Relaxed surfaces of IrSb (P63/mmc)

Miller indices refer to the conventional cell with roughly a = 4.0 Å, c = 5.5 Å. A slab's termination, or an adsorbate's site, needn't be the most stable one. Unless it was free, the lattice is the bulk crystal's, which may come from another functional.

A (10-10) slab (10 Ir and 10 Sb atoms), relaxed in PBEsol:
20
Lattice="4.0159 0 0 0 5.5272 0 0 0 30.5499" pbc="T T F"
Sb 0 4.145 7.258
Ir 2.008 2.771 8.461
Ir 2.008 5.519 8.461
Sb 0 1.382 9.443
Sb 2.008 4.145 10.666
Ir 0 0.008 11.798
Ir 0 2.756 11.798
Sb 2.008 1.382 12.961
Sb 0 4.145 14.113
Ir 2.008 0 15.275
Ir 2.008 2.764 15.275
Sb 0 1.382 16.437
Sb 2.008 4.145 17.589
Ir 0 2.771 18.752
Ir 0 5.52 18.752
Sb 2.008 1.382 19.884
Sb 0 4.145 21.107
Ir 2.008 0.008 22.089
Ir 2.008 2.756 22.089
Sb 0 1.382 23.292

A (20-21) slab (28 Ir and 28 Sb atoms), relaxed in PBEsol:
56
Lattice="8.0317 0 0 2.0079 11.5885 0 0 0 25.9314" pbc="T T F"
Sb 1.916 4.218 7.402
Sb 6.126 4.162 7.353
Ir 4.005 2.673 8.107
Ir 8.045 2.484 8.326
Sb 2.185 0.872 8.43
Sb 5.851 0.883 8.436
Sb 6.044 9.073 8.495
Sb 2.005 9.203 8.814
Ir 4.094 5.189 8.939
Ir 8.003 5.206 8.937
Ir 0.006 0.032 9.634
Ir 4.007 7.806 9.694
Ir 8.049 7.785 9.703
Ir 4.534 10.46 10.151
Ir 7.535 10.461 10.173
Sb 2.039 6.119 10.31
Sb 6.021 6.2 10.413
Sb 4.041 3.211 10.654
Sb 8.025 3.343 10.75
Ir 1.962 1.51 11.097
Ir 6.085 1.495 11.099
Sb 4.004 0.038 11.973
Sb 0.033 0.007 12.159
Ir 2.065 4.119 12.22
Ir 5.987 4.196 12.239
Sb 4.049 8.567 12.179
Sb 7.986 8.605 12.189
Ir 2 6.864 12.883
Ir 6.032 6.866 13.048
Sb 8.078 5.124 13.742
Ir 2.044 9.534 13.693
Ir 5.967 9.61 13.711
Sb 5.991 2.134 13.773
Sb 3.983 5.163 13.752
Sb 2.019 2.104 13.959
Ir 4.062 0.631 14.834
Ir 7.97 0.646 14.832
Sb 8.038 10.387 15.181
Sb 3.99 10.519 15.277
Sb 2.011 7.53 15.519
Sb 5.993 7.61 15.622
Ir 3.498 3.269 15.78
Ir 8.529 3.269 15.758
Ir 4.025 5.924 16.237
Ir 8.015 5.944 16.228
Ir 6.018 2.109 16.297
Ir 3.938 8.541 16.992
Ir 8.06 8.524 16.994
Sb 6.027 4.526 17.118
Sb 1.988 4.657 17.436
Sb 3.838 1.269 17.502
Sb 8.204 1.258 17.496
Ir 8.019 11.246 17.606
Ir 4.027 11.057 17.825
Sb 6.115 9.512 18.529
Sb 1.906 9.568 18.578

A (21-30) slab (16 Ir and 16 Sb atoms), relaxed in PBEsol:
32
Lattice="5.5272 0 0 0 10.625 0 0 0 24.3978" pbc="T T F"
Sb 4.145 9.779 7.199
Sb 1.382 5.404 7.911
Ir 2.771 7.639 7.937
Ir 5.52 7.639 7.937
Sb 4.145 2.921 8.436
Ir 0.006 0.656 8.983
Ir 2.757 0.656 8.983
Sb 1.382 9.085 9.505
Sb 4.145 6.81 9.909
Ir 0.003 4.548 10.167
Ir 2.76 4.548 10.167
Sb 1.382 2.298 10.507
Sb 4.145 10.582 11.077
Ir 2.78 8.317 11.69
Ir 5.511 8.317 11.69
Sb 1.382 6.025 12.008
Sb 4.145 3.841 12.39
Ir 0.016 1.549 12.708
Ir 2.747 1.549 12.708
Sb 1.382 9.909 13.321
Sb 4.145 7.568 13.891
Ir 2.767 5.318 14.23
Ir 5.524 5.318 14.23
Sb 1.382 3.056 14.489
Sb 4.145 0.782 14.892
Ir 2.77 9.21 15.415
Ir 5.521 9.21 15.415
Sb 1.382 6.945 15.961
Ir 0.007 2.227 16.461
Ir 2.757 2.227 16.461
Sb 4.145 4.462 16.487
Sb 1.382 0.087 17.199

A (11-20) slab (14 Ir and 14 Sb atoms), relaxed in PBEsol:
28
Lattice="5.5272 0 0 0 6.9557 0 0 0 26.3676" pbc="T T F"
Sb 4.145 2.212 7.057
Sb 1.382 4.744 7.057
Ir 0 0 7.454
Ir 2.764 0 7.454
Ir 0 3.478 9.087
Ir 2.764 3.478 9.087
Sb 1.382 1.191 9.231
Sb 4.145 5.764 9.231
Sb 4.145 2.338 11.135
Sb 1.382 4.618 11.135
Ir 0 0 11.23
Ir 2.764 0 11.23
Sb 1.382 1.183 13.184
Ir 0 3.478 13.184
Ir 2.764 3.478 13.184
Sb 4.145 5.773 13.184
Ir 0 0 15.138
Ir 2.764 0 15.138
Sb 4.145 2.338 15.232
Sb 1.382 4.618 15.232
Sb 1.382 1.191 17.137
Sb 4.145 5.764 17.137
Ir 0 3.478 17.28
Ir 2.764 3.478 17.28
Ir 0 0 18.913
Ir 2.764 0 18.913
Sb 4.145 2.212 19.311
Sb 1.382 4.744 19.311
